Relaxed crystal structures

SrGe(AsO4)2 (C2/m), relaxed in HSE06:
{"group": "C2/m", "cell": {"a": 8.056, "b": 5.33, "c": 7.451, "beta": 93.2}, "sites": [["Sr", "2a", 0, 0, 0], ["Ge", "2c", 0, 0, 0.5], ["As", "4i", 0.3655, 0, 0.7043], ["O", "4i", 0.2279, 0, 0.5276], ["O", "4i", 0.3018, 0, 0.9105], ["O", "8j", 0.0115, 0.2413, 0.313]]}

Sr4GeO6 (R-3c), relaxed in HSE06:
{"group": "R-3c", "cell": {"a": 9.655, "c": 11.843}, "sites": [["Sr", "6a", 0, 0, 0.25], ["Sr", "18e", 0.3671, 0, 0.25], ["Ge", "6b", 0, 0, 0], ["O", "36f", 0.1766, 0.0246, 0.0952]]}

SrGe2O5 (P-1), relaxed in HSE06:
{"group": "P-1", "cell": {"a": 6.943, "b": 5.583, "c": 5.625, "alpha": 106.42, "beta": 104.91, "gamma": 102.27}, "sites": [["Sr", "2i", 0.2675, 0.1589, 0.826], ["Ge", "1h", 0.5, 0.5, 0.5], ["Ge", "1g", 0, 0.5, 0.5], ["Ge", "2i", 0.7604, 0.1958, 0.8139], ["O", "2i", 0.7424, 0.55, 0.4263], ["O", "2i", 0.9236, 0.2608, 0.1351], ["O", "2i", 0.5811, 0.8834, 0.7272], ["O", "2i", 0.388, 0.5865, 0.199], ["O", "2i", 0.0884, 0.7916, 0.391]]}

SrGe2O5 (C2/c), relaxed in HSE06:
{"group": "C2/c", "cell": {"a": 6.717, "b": 8.979, "c": 6.939, "beta": 112.99}, "sites": [["Sr", "4e", 0, 0.1661, 0.25], ["Ge", "4b", 0.5, 0, 0.5], ["Ge", "4e", 0, 0.1917, 0.75], ["O", "4e", 0.5, 0.062, 0.75], ["O", "8f", 0.1963, 0.0713, 0.9217], ["O", "8f", 0.4006, 0.1966, 0.4]]}

GeO2 (Cmcm), relaxed in HSE06:
{"group": "Cmcm", "cell": {"a": 5.387, "b": 7.943, "c": 6.029}, "sites": [["Ge", "4a", 0, 0, 0], ["Ge", "4c", 0, 0.3434, 0.25], ["O", "8f", 0, 0.2243, 0.0125], ["O", "8g", 0.2627, 0.4832, 0.25]]}

SrGeO3 (R-3), relaxed in HSE06:
{"group": "R-3", "cell": {"a": 5.229, "c": 16.122}, "sites": [["Sr", "6c", 0, 0, 0.3695], ["Ge", "6c", 0, 0, 0.1617], ["O", "18f", 0.3266, 0.0723, 0.2345]]}

SrGe3As2O12 (P-3), relaxed in HSE06:
{"group": "P-3", "cell": {"a": 4.853, "c": 9.532}, "sites": [["Sr", "1a", 0, 0, 0], ["Ge", "1b", 0, 0, 0.5], ["As", "2d", "1/3", "2/3", 0.2764], ["Ge", "2d", "2/3", "1/3", 0.2813], ["O", "6g", 0.3854, 0.994, 0.1762], ["O", "6g", 0.6627, 0.9893, 0.3881]]}

Sr2Ge3O8 (C2/m), relaxed in HSE06:
{"group": "C2/m", "cell": {"a": 11.754, "b": 5.968, "c": 4.964, "beta": 109.92}, "sites": [["Sr", "4i", 0.2217, 0.5, 0.6691], ["Ge", "2c", 0, 0, 0.5], ["Ge", "4g", 0, 0.2637, 0], ["O", "8j", 0.0905, 0.2174, 0.3824], ["O", "4i", 0.093, 0, 0.8973], ["O", "4i", 0.1011, 0.5, 0.9733]]}

Sr2Ge3O8 (R-3m), relaxed in HSE06:
{"group": "R-3m", "cell": {"a": 5.862, "c": 16.559}, "sites": [["Sr", "6c", 0, 0, 0.1474], ["Ge", "9e", 0.5, 0, 0], ["O", "6c", 0, 0, 0.3962], ["O", "18h", 0.8156, 0.1844, 0.0604]]}

Sr2Ge3O8 (P-1), relaxed in HSE06:
{"group": "P-1", "cell": {"a": 6.468, "b": 6.366, "c": 4.952, "alpha": 88.09, "beta": 111.74, "gamma": 115.8}, "sites": [["Sr", "2i", 0.4404, 0.724, 0.6734], ["Ge", "1b", 0, 0, 0.5], ["Ge", "2i", -0.0341, 0.2716, 0.0376], ["O", "2i", 0.1984, 0.2967, 0.4018], ["O", "2i", 0.1477, 0.8635, 0.3319], ["O", "2i", 0.2341, 0.0106, 0.8619], ["O", "2i", 0.2094, 0.5664, 0.9918]]}
